Relaxed crystal structures

NaNiO (I4/mmm), relaxed in r2SCAN:
{"group": "I4/mmm", "cell": {"a": 8.555, "c": 4.738}, "sites": [["Na", "8j", 0.1831, 0.5, 0], ["Ni", "8h", 0.1427, 0.1427, 0], ["O", "8i", 0.2959, 0, 0]]}
